Crystal record: Au4B (R-3m)

This crystal was modelled from Pt4B (R-3m; itself a constructed crystal) by replacing Pt by Au.

Method
Structure relaxed by r2SCAN in the program VASP. Relaxed separately: the machine-learned potential PET-OMAD-S.

Computing times, on virtual CPUs of a shared Intel Xeon server
Method | k-points | One run
r2SCAN (VASP) | 7×7×7 | not given
r2SCAN (GPAW) | 7×7×7 | 6.1 min on 4 CPUs
SCAN+rVV10 (VASP) | 7×7×7 | not given
SCAN (GPAW) | 7×7×7 | 7.2 min on 4 CPUs
HSE06 (VASP) | 6×6×6 | not given
PET-OMAD-S | n/a | under 1 s on 1 CPU
One run is the wall time to compute the 10-atom cell from scratch, at fixed geometry with those k-points, plus any analysis of its bands, orbitals and charges, which differs between methods. HSE06 (VASP) takes its exact exchange from every second k-point along each axis.

The density of states is a broadened average over interpolated bands, and can be 20% or more from the value at the Fermi level itself.

Structure
The crystal is trigonal (R-3m). Its primitive cell in extended XYZ format, in Å:
10
Lattice="3.0286 1.7486 5.1314 -3.0286 1.7486 5.1314 0 -3.4971 5.1314" pbc="T T T"
B 0 0 5.168
B 0 0 10.226
Au 0 0 1.449
Au 0 0 13.945
Au -1.525 0.88 8.881
Au 1.525 -0.88 6.513
Au 0 -1.76 8.881
Au 0 1.76 6.513
Au 1.525 0.88 8.881
Au -1.525 -0.88 6.513

Properties
Method | Formation energy (eV/atom) | Volume per atom (Å³) | Bulk modulus (GPa) | Density of states at E_F (states/eV per atom)
r2SCAN | 0.280 | 16.30 | n/a | 0.32
PET-OMAD-S | 0.224 | 15.69 | 150 | n/a

It has no band gap in r2SCAN, and the states at the Fermi level are mainly Au d and Au s. It has none in HSE06 either.

Stability
At 0 K, PET-OMAD-S finds no imaginary vibration in a supercell of 80 atoms. In r2SCAN it is unstable against its elements.